Relaxed structures from a DFT study of Al substituting for Ti at the coincidence interface of C54 TiSi2(001) with Ta-terminated WC-type TaN(0001)

They can include metastable forms and reference structures, such as a clean host or a free molecule. Learned potentials proposed many of the starting structures, and made any amorphous part.

A periodic cell (AlN57Si84Ta76Ti41), relaxed in r2SCAN with the first 59 atoms held:
259
Lattice="11.873 4.1324 0 2.3153 12.3972 0 0.4343 0.3208 24.1686" pbc="T T T"
Si 9.677 5.184 0.043
Si 1.862 6.778 0.019
Si 11.534 9.243 0.044
Si 6.886 9.517 0.03
Si 9.254 13.651 0
Si 4.654 2.365 0.056
Si 4.646 5.151 0.074
Si 6.914 6.719 0.055
Si 11.966 6.687 0.053
Ti 7.105 4.066 0.214
Ti 4.449 7.797 0.209
Si 2.211 9.549 0.192
Ti 6.93 12.13 0.25
Si 11.642 14.684 0.176
Ti 2.358 3.856 0.275
Ti 9.185 8.05 0.252
Ti 11.47 12.011 0.262
Ti 2.332 12.211 0.251
Si 2.337 1.17 0.476
Si 9.191 10.695 0.472
N 4.454 2.196 20.539
N 1.575 2.393 20.547
N 8.96 4.377 20.502
N 6.085 4.59 20.497
N 3.201 4.788 20.518
N 10.556 6.762 20.51
N 7.686 6.989 20.485
N 4.837 7.207 20.481
N 1.982 7.398 20.511
N 12.201 9.172 20.499
N 9.325 9.377 20.541
N 6.466 9.595 20.469
N 3.54 9.807 20.475
N 8.063 11.978 20.526
N 5.159 12.203 20.525
N 12.563 14.166 20.527
N 9.671 14.342 20.477
N 14.159 16.542 20.509
N 10.945 11.767 20.552
Ta 7.452 3.585 21.884
Ta 4.952 8.907 21.865
Ta 6.556 11.261 21.943
Ta 8.157 13.649 21.947
Ta 4.6 3.892 22.011
Ta 1.677 4.059 21.974
Ta 11.893 5.793 21.985
Ta 8.993 6.063 21.969
Ta 6.201 6.26 21.992
Ta 3.402 6.442 21.974
Ta 10.73 8.451 21.969
Ta 7.803 8.623 21.984
Ta 2.095 9.028 22.011
Ta 12.369 10.837 21.98
Ta 3.634 11.432 21.972
Ta 11.091 13.462 21.982
Ta 12.641 15.888 22.016
Ta 2.965 1.464 22.104
Ta 9.436 11.041 22.095
Si 5.025 10.939 24.163
Ti 3.368 5.938 2.22
Ti 8.191 5.945 2.21
Si 8.263 3.203 2.302
Si 5.76 4.541 2.291
Si 10.552 4.527 2.313
Si 0.983 4.568 2.293
Si 5.805 7.343 2.287
Si 10.577 7.317 2.265
Si 3.306 8.677 2.3
Ti 5.734 10.069 2.287
Si 12.867 11.495 2.32
Ti 8.142 14.219 2.308
Ti 1.037 1.843 2.397
Si 3.498 3.174 2.386
Si 8.065 8.716 2.362
Ti 10.523 10.047 2.389
Si 3.431 11.473 2.378
Si 8.109 11.493 2.42
Si 5.773 12.81 2.429
Si 10.444 12.819 2.401
Ti 12.878 14.211 2.37
Si 8.141 4.572 4.435
Ti 5.791 5.939 4.446
Ti 10.559 5.948 4.441
Si 3.446 7.316 4.431
Si 8.21 7.316 4.427
Si 5.726 8.662 4.431
Si 1.036 0.424 4.483
Ti 3.439 1.823 4.53
Si 1.093 3.243 4.505
Si 5.857 3.227 4.477
Si 3.382 4.569 4.46
Si 10.499 8.643 4.481
Ti 3.391 10.055 4.462
Ti 8.138 10.068 4.489
Ti 12.909 10.075 4.456
Si 5.786 11.437 4.479
Si 10.539 11.47 4.481
Si 12.866 12.822 4.479
Si 8.098 12.855 4.505
Ti 10.505 14.241 4.483
Si 12.905 15.605 4.476
Si 6.962 2.518 6.641
Ti 4.612 3.885 6.626
Ti 9.379 3.89 6.606
Si 2.267 5.261 6.633
Si 7.029 5.259 6.607
Si 11.783 5.312 6.579
Si 4.55 6.602 6.598
Si 9.318 6.598 6.583
Ti 2.217 7.986 6.591
Ti 6.977 8.012 6.558
Ti 11.717 8.029 6.644
Si 4.627 9.375 6.564
Si 9.392 9.409 6.585
Si 2.194 10.765 6.571
Si 6.949 10.802 6.588
Si 11.685 10.761 6.574
Ti 4.594 12.163 6.58
Ti 9.35 12.181 6.592
Si 11.74 13.544 6.577
Si 7.011 13.565 6.646
Si 2.195 2.52 6.65
Si 6.994 9.446 8.649
Si 4.636 10.736 8.643
Si 9.271 10.75 8.646
Si 2.343 1.119 8.721
Si 6.918 6.647 8.682
Ti 9.349 8 8.705
Si 2.285 9.42 8.668
Ti 11.768 12.165 8.684
Si 11.718 14.869 8.743
Ti 14.068 16.307 8.67
Si 4.602 2.495 8.81
Si 4.653 5.288 8.769
Si 9.42 5.256 8.78
Si 2.154 6.625 8.775
Si 11.689 6.64 8.793
Ti 4.594 8.013 8.764
Si 11.764 9.48 8.751
Ti 7.013 12.15 8.796
Si 9.44 13.525 8.775
Ti 2.191 3.892 8.871
Ti 7.037 3.889 8.854
Si 7.932 8.525 10.614
Si 3.507 11.498 10.583
Ti 1.181 1.81 10.816
Ti 8.033 5.963 10.808
Ti 5.807 10.066 10.829
Ti 13.075 14.314 10.807
Ti 3.354 5.781 10.858
Al 10.21 9.817 10.86
Si 13.072 11.693 10.917
Si 10.566 12.575 10.882
Ti 8.319 14.416 10.865
Si 3.464 3.111 11.008
Si 8.523 3.087 11.031
Si 5.751 4.649 11.02
Si 10.834 4.584 11.03
Si 5.675 7.426 11.039
Si 12.612 8.849 11.016
Si 5.731 12.689 11.037
Si 10.426 7.046 11.056
Si 3.461 8.67 11.056
Si 8.031 11.736 11.123
Ta 3.66 11.465 13.132
Ta 2.973 1.509 13.248
Ta 7.783 8.626 13.173
Ta 12.335 10.775 13.21
Ta 9.451 11.045 13.231
Ta 11.016 13.48 13.213
Ta 7.375 3.661 13.265
Ta 4.582 3.865 13.253
Ta 1.766 4.051 13.27
Ta 11.931 5.795 13.286
Ta 9.108 6.052 13.281
Ta 6.175 6.221 13.253
Ta 10.733 8.427 13.257
Ta 4.93 8.863 13.296
Ta 2.015 9.039 13.264
Ta 6.524 11.25 13.31
Ta 12.588 15.791 13.257
Ta 3.319 6.506 13.385
Ta 8.134 13.579 13.36
N 1.579 2.396 14.736
N 8.937 4.364 14.729
N 10.58 6.776 14.748
N 7.701 6.974 14.706
N 12.231 9.134 14.724
N 9.314 9.364 14.689
N 6.435 9.582 14.725
N 3.537 9.81 14.711
N 10.934 11.766 14.7
N 5.147 12.201 14.712
N 12.537 14.144 14.723
N 9.651 14.371 14.731
N 14.144 16.53 14.698
N 4.463 2.194 14.754
N 6.064 4.588 14.75
N 3.209 4.807 14.761
N 4.838 7.196 14.767
N 1.904 7.409 14.754
N 8.054 11.942 14.764
Ta 7.821 8.644 16.148
Ta 3.659 11.471 16.145
Ta 2.961 1.461 16.177
Ta 7.461 3.638 16.167
Ta 4.577 3.854 16.185
Ta 1.702 4.069 16.178
Ta 11.956 5.813 16.172
Ta 9.078 6.036 16.166
Ta 6.203 6.255 16.172
Ta 3.316 6.469 16.191
Ta 10.698 8.427 16.164
Ta 4.934 8.865 16.167
Ta 2.046 9.08 16.168
Ta 12.306 10.817 16.165
Ta 9.433 11.028 16.165
Ta 6.547 11.251 16.174
Ta 11.041 13.422 16.161
Ta 8.161 13.639 16.189
Ta 12.651 15.819 16.162
N 4.459 2.187 17.636
N 1.584 2.403 17.633
N 8.963 4.365 17.614
N 6.081 4.582 17.62
N 3.2 4.796 17.633
N 10.578 6.761 17.62
N 7.702 6.981 17.613
N 4.822 7.196 17.618
N 1.935 7.412 17.625
N 12.196 9.151 17.622
N 9.319 9.372 17.617
N 6.441 9.588 17.61
N 3.548 9.811 17.607
N 10.931 11.758 17.621
N 8.055 11.971 17.627
N 5.16 12.199 17.621
N 12.543 14.152 17.618
N 9.666 14.364 17.621
N 14.155 16.544 17.614
Ta 4.939 8.867 19.047
Ta 2.962 1.465 19.099
Ta 7.465 3.637 19.057
Ta 4.581 3.854 19.083
Ta 1.7 4.073 19.083
Ta 11.954 5.817 19.078
Ta 9.08 6.036 19.066
Ta 6.2 6.252 19.062
Ta 3.324 6.464 19.075
Ta 10.697 8.432 19.074
Ta 7.824 8.653 19.06
Ta 2.056 9.081 19.071
Ta 12.318 10.819 19.076
Ta 9.441 11.036 19.093
Ta 6.554 11.258 19.067
Ta 3.666 11.476 19.063
Ta 11.052 13.422 19.073
Ta 8.166 13.64 19.076
Ta 12.66 15.819 19.072

A periodic cell (AlN57Si84Ta76Ti41), relaxed in r2SCAN with the first 59 atoms held:
259
Lattice="11.873 4.1324 0 2.3153 12.3972 0 0.4343 0.3208 24.1686" pbc="T T T"
Si 9.677 5.184 0.043
Si 1.862 6.778 0.019
Si 11.534 9.243 0.044
Si 6.886 9.517 0.03
Si 9.254 13.651 0
Si 4.654 2.365 0.056
Si 4.646 5.151 0.074
Si 6.914 6.719 0.055
Si 11.966 6.687 0.053
Ti 7.105 4.066 0.214
Ti 4.449 7.797 0.209
Si 2.211 9.549 0.192
Ti 6.93 12.13 0.25
Si 11.642 14.684 0.176
Ti 2.358 3.856 0.275
Ti 9.185 8.05 0.252
Ti 11.47 12.011 0.262
Ti 2.332 12.211 0.251
Si 2.337 1.17 0.476
Si 9.191 10.695 0.472
N 4.454 2.196 20.539
N 1.575 2.393 20.547
N 8.96 4.377 20.502
N 6.085 4.59 20.497
N 3.201 4.788 20.518
N 10.556 6.762 20.51
N 7.686 6.989 20.485
N 4.837 7.207 20.481
N 1.982 7.398 20.511
N 12.201 9.172 20.499
N 9.325 9.377 20.541
N 6.466 9.595 20.469
N 3.54 9.807 20.475
N 8.063 11.978 20.526
N 5.159 12.203 20.525
N 12.563 14.166 20.527
N 9.671 14.342 20.477
N 14.159 16.542 20.509
N 10.945 11.767 20.552
Ta 7.452 3.585 21.884
Ta 4.952 8.907 21.865
Ta 6.556 11.261 21.943
Ta 8.157 13.649 21.947
Ta 4.6 3.892 22.011
Ta 1.677 4.059 21.974
Ta 11.893 5.793 21.985
Ta 8.993 6.063 21.969
Ta 6.201 6.26 21.992
Ta 3.402 6.442 21.974
Ta 10.73 8.451 21.969
Ta 7.803 8.623 21.984
Ta 2.095 9.028 22.011
Ta 12.369 10.837 21.98
Ta 3.634 11.432 21.972
Ta 11.091 13.462 21.982
Ta 12.641 15.888 22.016
Ta 2.965 1.464 22.104
Ta 9.436 11.041 22.095
Si 5.025 10.939 24.163
Ti 3.35 5.915 2.214
Ti 8.173 5.922 2.209
Si 8.239 3.181 2.305
Si 0.964 4.546 2.293
Si 5.737 4.517 2.288
Si 10.529 4.503 2.309
Si 5.786 7.318 2.288
Si 10.555 7.296 2.27
Si 3.282 8.654 2.295
Ti 5.711 10.046 2.287
Si 12.848 11.467 2.32
Ti 8.12 14.194 2.313
Ti 1.016 1.816 2.397
Si 3.476 3.15 2.389
Si 8.045 8.694 2.359
Ti 10.502 10.024 2.391
Si 3.41 11.45 2.383
Si 8.088 11.466 2.424
Si 5.752 12.782 2.429
Si 10.423 12.791 2.4
Ti 12.854 14.187 2.369
Si 8.097 4.541 4.434
Ti 10.52 5.915 4.439
Si 3.404 7.283 4.426
Si 8.165 7.286 4.423
Si 5.678 8.634 4.427
Si 0.993 0.392 4.486
Ti 3.398 1.796 4.528
Si 1.049 3.21 4.505
Si 5.812 3.201 4.478
Si 3.338 4.544 4.459
Ti 5.748 5.911 4.451
Si 10.455 8.622 4.483
Ti 3.342 10.026 4.457
Ti 8.087 10.04 4.496
Ti 12.86 10.046 4.464
Si 5.741 11.409 4.484
Si 10.487 11.437 4.493
Si 8.054 12.82 4.51
Si 12.813 12.79 4.467
Ti 10.457 14.214 4.478
Si 12.862 15.584 4.476
Ti 6.908 7.962 6.549
Si 2.141 2.482 6.647
Si 6.905 2.474 6.639
Ti 4.559 3.843 6.628
Ti 9.328 3.841 6.617
Si 2.21 5.216 6.633
Si 6.976 5.221 6.611
Si 11.728 5.265 6.594
Si 4.484 6.559 6.599
Si 9.264 6.552 6.561
Ti 2.154 7.94 6.568
Ti 11.667 7.98 6.63
Si 4.555 9.322 6.566
Si 9.315 9.359 6.586
Si 2.12 10.714 6.573
Si 6.875 10.741 6.594
Si 11.633 10.711 6.585
Ti 4.526 12.11 6.592
Ti 9.286 12.134 6.615
Si 6.948 13.517 6.647
Si 11.689 13.496 6.572
Si 2.23 9.364 8.63
Si 6.863 9.37 8.648
Si 2.273 1.083 8.709
Si 6.834 6.612 8.694
Ti 9.308 7.941 8.673
Si 4.503 10.666 8.66
Si 9.211 10.703 8.685
Ti 11.617 12.101 8.686
Si 11.602 14.802 8.738
Ti 14.028 16.257 8.696
Si 4.555 2.449 8.803
Si 4.598 5.247 8.781
Si 9.377 5.213 8.785
Si 2.067 6.602 8.766
Si 11.649 6.599 8.782
Ti 4.485 7.97 8.781
Si 11.644 9.403 8.756
Ti 6.907 12.106 8.783
Si 9.36 13.501 8.78
Ti 2.158 3.849 8.863
Ti 6.992 3.853 8.854
Si 7.986 8.607 10.586
Si 3.544 11.608 10.622
Ti 1.159 1.81 10.817
Ti 7.998 5.953 10.807
Ti 10.249 9.902 10.82
Ti 5.696 10.054 10.837
Al 13.092 14.387 10.834
Ti 3.209 5.695 10.855
Si 12.804 11.648 10.872
Si 10.335 12.539 10.918
Ti 8.226 14.359 10.873
Si 3.461 3.073 11.013
Si 8.457 3.163 10.989
Si 5.728 4.619 11.016
Si 10.717 4.741 11.03
Si 10.306 7.21 11.035
Si 5.749 7.438 11.035
Si 5.822 12.713 11.047
Si 3.455 8.375 11.104
Si 12.529 8.839 11.059
Si 8.036 11.486 11.074
Ta 7.827 8.659 13.139
Ta 2.992 1.512 13.249
Ta 2.04 9.063 13.224
Ta 12.358 10.775 13.215
Ta 3.692 11.496 13.172
Ta 11.025 13.497 13.195
Ta 12.608 15.809 13.24
Ta 7.387 3.665 13.26
Ta 4.589 3.87 13.254
Ta 1.785 4.058 13.273
Ta 11.94 5.806 13.286
Ta 9.114 6.064 13.275
Ta 6.198 6.224 13.255
Ta 10.755 8.448 13.27
Ta 4.947 8.879 13.304
Ta 9.474 11.07 13.272
Ta 6.549 11.262 13.307
Ta 3.352 6.521 13.364
Ta 8.152 13.591 13.377
N 1.59 2.404 14.738
N 8.952 4.373 14.719
N 6.076 4.593 14.75
N 10.589 6.785 14.749
N 7.716 6.99 14.696
N 1.934 7.426 14.742
N 12.245 9.143 14.734
N 9.335 9.381 14.694
N 6.457 9.59 14.718
N 3.551 9.819 14.711
N 10.953 11.777 14.704
N 5.162 12.21 14.718
N 12.552 14.152 14.714
N 9.669 14.375 14.731
N 14.154 16.541 14.702
N 4.472 2.2 14.759
N 3.225 4.819 14.761
N 4.857 7.206 14.763
N 8.061 11.95 14.778
Ta 7.833 8.651 16.144
Ta 2.97 1.469 16.18
Ta 7.473 3.644 16.164
Ta 4.588 3.862 16.185
Ta 1.715 4.076 16.18
Ta 11.964 5.82 16.172
Ta 9.088 6.043 16.163
Ta 6.214 6.262 16.169
Ta 3.33 6.477 16.188
Ta 10.71 8.434 16.169
Ta 4.946 8.872 16.166
Ta 2.059 9.089 16.158
Ta 12.323 10.827 16.164
Ta 9.446 11.035 16.175
Ta 6.557 11.255 16.177
Ta 3.668 11.478 16.15
Ta 11.056 13.43 16.157
Ta 8.171 13.645 16.192
Ta 12.662 15.826 16.156
N 4.466 2.192 17.638
N 1.59 2.408 17.635
N 8.971 4.369 17.611
N 6.089 4.587 17.619
N 3.208 4.802 17.632
N 10.585 6.765 17.621
N 7.709 6.987 17.612
N 4.83 7.201 17.617
N 1.944 7.419 17.622
N 12.205 9.157 17.623
N 9.326 9.376 17.62
N 6.449 9.592 17.61
N 3.554 9.814 17.607
N 10.942 11.765 17.621
N 8.062 11.977 17.631
N 5.167 12.204 17.623
N 12.552 14.158 17.614
N 9.675 14.369 17.62
N 14.161 16.548 17.615
Ta 4.943 8.869 19.047
Ta 2.965 1.467 19.1
Ta 7.469 3.64 19.056
Ta 4.585 3.856 19.083
Ta 1.705 4.076 19.083
Ta 11.957 5.819 19.079
Ta 9.084 6.038 19.065
Ta 6.204 6.254 19.061
Ta 3.328 6.467 19.073
Ta 10.701 8.434 19.075
Ta 7.828 8.655 19.06
Ta 2.06 9.084 19.069
Ta 12.323 10.823 19.076
Ta 9.446 11.039 19.095
Ta 6.557 11.261 19.069
Ta 3.669 11.478 19.064
Ta 11.057 13.425 19.072
Ta 8.17 13.643 19.077
Ta 12.663 15.821 19.071

A periodic cell (AlN57Si84Ta76Ti41), relaxed in r2SCAN with the first 59 atoms held:
259
Lattice="11.873 4.1324 0 2.3153 12.3972 0 0.4343 0.3208 24.1686" pbc="T T T"
Si 9.677 5.184 0.043
Si 1.862 6.778 0.019
Si 11.534 9.243 0.044
Si 6.886 9.517 0.03
Si 9.254 13.651 0
Si 4.654 2.365 0.056
Si 4.646 5.151 0.074
Si 6.914 6.719 0.055
Si 11.966 6.687 0.053
Ti 7.105 4.066 0.214
Ti 4.449 7.797 0.209
Si 2.211 9.549 0.192
Ti 6.93 12.13 0.25
Si 11.642 14.684 0.176
Ti 2.358 3.856 0.275
Ti 9.185 8.05 0.252
Ti 11.47 12.011 0.262
Ti 2.332 12.211 0.251
Si 2.337 1.17 0.476
Si 9.191 10.695 0.472
N 4.454 2.196 20.539
N 1.575 2.393 20.547
N 8.96 4.377 20.502
N 6.085 4.59 20.497
N 3.201 4.788 20.518
N 10.556 6.762 20.51
N 7.686 6.989 20.485
N 4.837 7.207 20.481
N 1.982 7.398 20.511
N 12.201 9.172 20.499
N 9.325 9.377 20.541
N 6.466 9.595 20.469
N 3.54 9.807 20.475
N 8.063 11.978 20.526
N 5.159 12.203 20.525
N 12.563 14.166 20.527
N 9.671 14.342 20.477
N 14.159 16.542 20.509
N 10.945 11.767 20.552
Ta 7.452 3.585 21.884
Ta 4.952 8.907 21.865
Ta 6.556 11.261 21.943
Ta 8.157 13.649 21.947
Ta 4.6 3.892 22.011
Ta 1.677 4.059 21.974
Ta 11.893 5.793 21.985
Ta 8.993 6.063 21.969
Ta 6.201 6.26 21.992
Ta 3.402 6.442 21.974
Ta 10.73 8.451 21.969
Ta 7.803 8.623 21.984
Ta 2.095 9.028 22.011
Ta 12.369 10.837 21.98
Ta 3.634 11.432 21.972
Ta 11.091 13.462 21.982
Ta 12.641 15.888 22.016
Ta 2.965 1.464 22.104
Ta 9.436 11.041 22.095
Si 5.025 10.939 24.163
Ti 3.358 5.923 2.221
Ti 8.183 5.929 2.214
Si 8.249 3.186 2.308
Si 5.746 4.525 2.291
Si 10.535 4.506 2.308
Si 0.971 4.558 2.292
Si 5.792 7.328 2.288
Si 10.567 7.307 2.263
Si 3.289 8.66 2.298
Ti 5.72 10.056 2.285
Si 12.858 11.477 2.321
Ti 8.13 14.203 2.314
Ti 1.026 1.828 2.393
Si 3.486 3.158 2.388
Si 8.053 8.71 2.354
Ti 10.512 10.036 2.393
Si 3.429 11.454 2.372
Si 8.099 11.48 2.422
Si 5.761 12.794 2.43
Si 10.43 12.805 2.404
Ti 12.863 14.194 2.371
Si 8.123 4.55 4.444
Ti 10.538 5.924 4.43
Si 3.423 7.298 4.43
Si 8.177 7.303 4.413
Si 5.7 8.648 4.422
Si 1.001 0.393 4.475
Ti 3.407 1.802 4.535
Si 1.07 3.221 4.502
Si 5.835 3.209 4.477
Si 3.355 4.55 4.461
Ti 5.77 5.92 4.45
Si 10.473 8.63 4.481
Ti 3.362 10.039 4.461
Ti 8.108 10.054 4.495
Ti 12.881 10.056 4.467
Si 5.756 11.419 4.484
Si 10.512 11.451 4.494
Si 8.078 12.836 4.508
Si 12.84 12.803 4.48
Ti 10.492 14.227 4.494
Si 12.9 15.591 4.489
Si 11.791 5.336 6.545
Si 9.288 6.597 6.536
Ti 6.936 7.979 6.54
Si 6.933 2.492 6.641
Ti 4.587 3.861 6.627
Ti 9.362 3.859 6.636
Si 2.239 5.237 6.638
Si 6.99 5.232 6.619
Si 4.517 6.565 6.6
Ti 2.192 7.963 6.592
Ti 11.688 7.985 6.637
Si 4.583 9.329 6.552
Si 9.349 9.391 6.586
Si 2.155 10.682 6.581
Si 11.658 10.729 6.594
Si 6.912 10.77 6.593
Ti 4.554 12.14 6.591
Ti 9.306 12.148 6.609
Si 6.972 13.54 6.645
Si 11.725 13.517 6.595
Si 2.151 2.485 6.662
Si 6.935 9.388 8.643
Si 4.686 10.671 8.621
Si 2.397 1.125 8.731
Si 9.252 5.311 8.726
Si 6.862 6.635 8.69
Ti 9.332 7.956 8.673
Si 2.235 9.281 8.711
Si 9.256 10.723 8.683
Ti 11.676 12.123 8.706
Al 13.909 16.351 8.683
Si 4.575 2.47 8.809
Si 4.617 5.268 8.773
Si 2.108 6.595 8.774
Si 11.665 6.74 8.843
Ti 4.549 7.984 8.761
Si 11.688 9.424 8.766
Ti 6.967 12.134 8.788
Si 9.37 13.515 8.774
Si 11.588 14.787 8.76
Ti 2.186 3.858 8.866
Ti 6.993 3.86 8.859
Si 3.464 11.455 10.542
Si 8.023 8.638 10.597
Ti 1.138 1.725 10.797
Ti 8.015 5.969 10.805
Ti 10.307 9.971 10.825
Ti 5.73 10.054 10.815
Ti 13.069 14.309 10.796
Ti 3.263 5.698 10.862
Si 12.89 11.647 10.907
Si 10.429 12.625 10.895
Ti 8.258 14.4 10.875
Si 3.435 3.056 11.01
Si 8.512 3.087 11.035
Si 5.734 4.649 11.016
Si 10.265 7.275 11.037
Si 5.732 7.442 11.021
Si 5.743 12.663 11.024
Si 10.596 4.787 11.106
Si 3.421 8.48 11.085
Si 12.556 8.807 11.055
Si 8.059 11.574 11.091
Ta 7.824 8.653 13.143
Ta 3.663 11.465 13.114
Ta 2.973 1.497 13.237
Ta 4.582 3.868 13.247
Ta 6.19 6.229 13.248
Ta 12.35 10.769 13.24
Ta 11.024 13.502 13.217
Ta 7.375 3.673 13.263
Ta 1.78 4.048 13.275
Ta 11.94 5.808 13.288
Ta 9.115 6.07 13.274
Ta 10.756 8.456 13.272
Ta 4.939 8.867 13.289
Ta 2.02 9.042 13.257
Ta 9.474 11.076 13.269
Ta 6.535 11.256 13.298
Ta 12.598 15.799 13.259
Ta 3.333 6.513 13.369
Ta 8.142 13.591 13.365
N 4.465 2.196 14.75
N 1.587 2.397 14.739
N 8.944 4.372 14.724
N 6.066 4.595 14.748
N 10.586 6.783 14.749
N 7.708 6.989 14.695
N 12.24 9.139 14.743
N 9.33 9.379 14.694
N 6.45 9.586 14.71
N 3.543 9.814 14.704
N 10.947 11.775 14.717
N 5.152 12.203 14.706
N 12.545 14.15 14.725
N 9.658 14.381 14.733
N 14.146 16.535 14.695
N 3.218 4.813 14.76
N 4.848 7.202 14.761
N 1.925 7.415 14.761
N 8.053 11.95 14.768
Ta 7.828 8.65 16.143
Ta 3.664 11.475 16.138
Ta 2.965 1.464 16.174
Ta 7.466 3.645 16.166
Ta 4.583 3.858 16.183
Ta 1.71 4.072 16.182
Ta 11.96 5.816 16.171
Ta 9.082 6.042 16.163
Ta 6.209 6.261 16.167
Ta 3.326 6.473 16.19
Ta 10.705 8.431 16.172
Ta 4.941 8.87 16.161
Ta 2.055 9.085 16.167
Ta 12.318 10.823 16.174
Ta 9.439 11.035 16.175
Ta 6.551 11.254 16.17
Ta 11.048 13.428 16.164
Ta 8.165 13.644 16.188
Ta 12.656 15.824 16.161
N 4.462 2.189 17.635
N 1.587 2.404 17.633
N 8.966 4.369 17.612
N 6.085 4.586 17.619
N 3.206 4.799 17.633
N 10.582 6.763 17.621
N 7.706 6.986 17.611
N 4.827 7.199 17.616
N 1.942 7.416 17.627
N 12.202 9.154 17.627
N 9.322 9.375 17.619
N 6.445 9.591 17.607
N 3.553 9.814 17.605
N 10.937 11.763 17.625
N 8.056 11.976 17.628
N 5.163 12.201 17.618
N 12.549 14.156 17.618
N 9.669 14.369 17.621
N 14.16 16.546 17.613
Ta 4.942 8.869 19.045
Ta 2.963 1.466 19.098
Ta 7.467 3.64 19.057
Ta 4.583 3.855 19.082
Ta 1.703 4.074 19.084
Ta 11.956 5.818 19.078
Ta 9.082 6.038 19.065
Ta 6.202 6.254 19.06
Ta 3.327 6.466 19.075
Ta 10.699 8.433 19.076
Ta 7.826 8.655 19.059
Ta 2.059 9.083 19.071
Ta 12.321 10.821 19.079
Ta 9.443 11.039 19.095
Ta 6.555 11.26 19.066
Ta 3.668 11.477 19.061
Ta 11.054 13.425 19.074
Ta 8.167 13.642 19.076
Ta 12.662 15.821 19.072
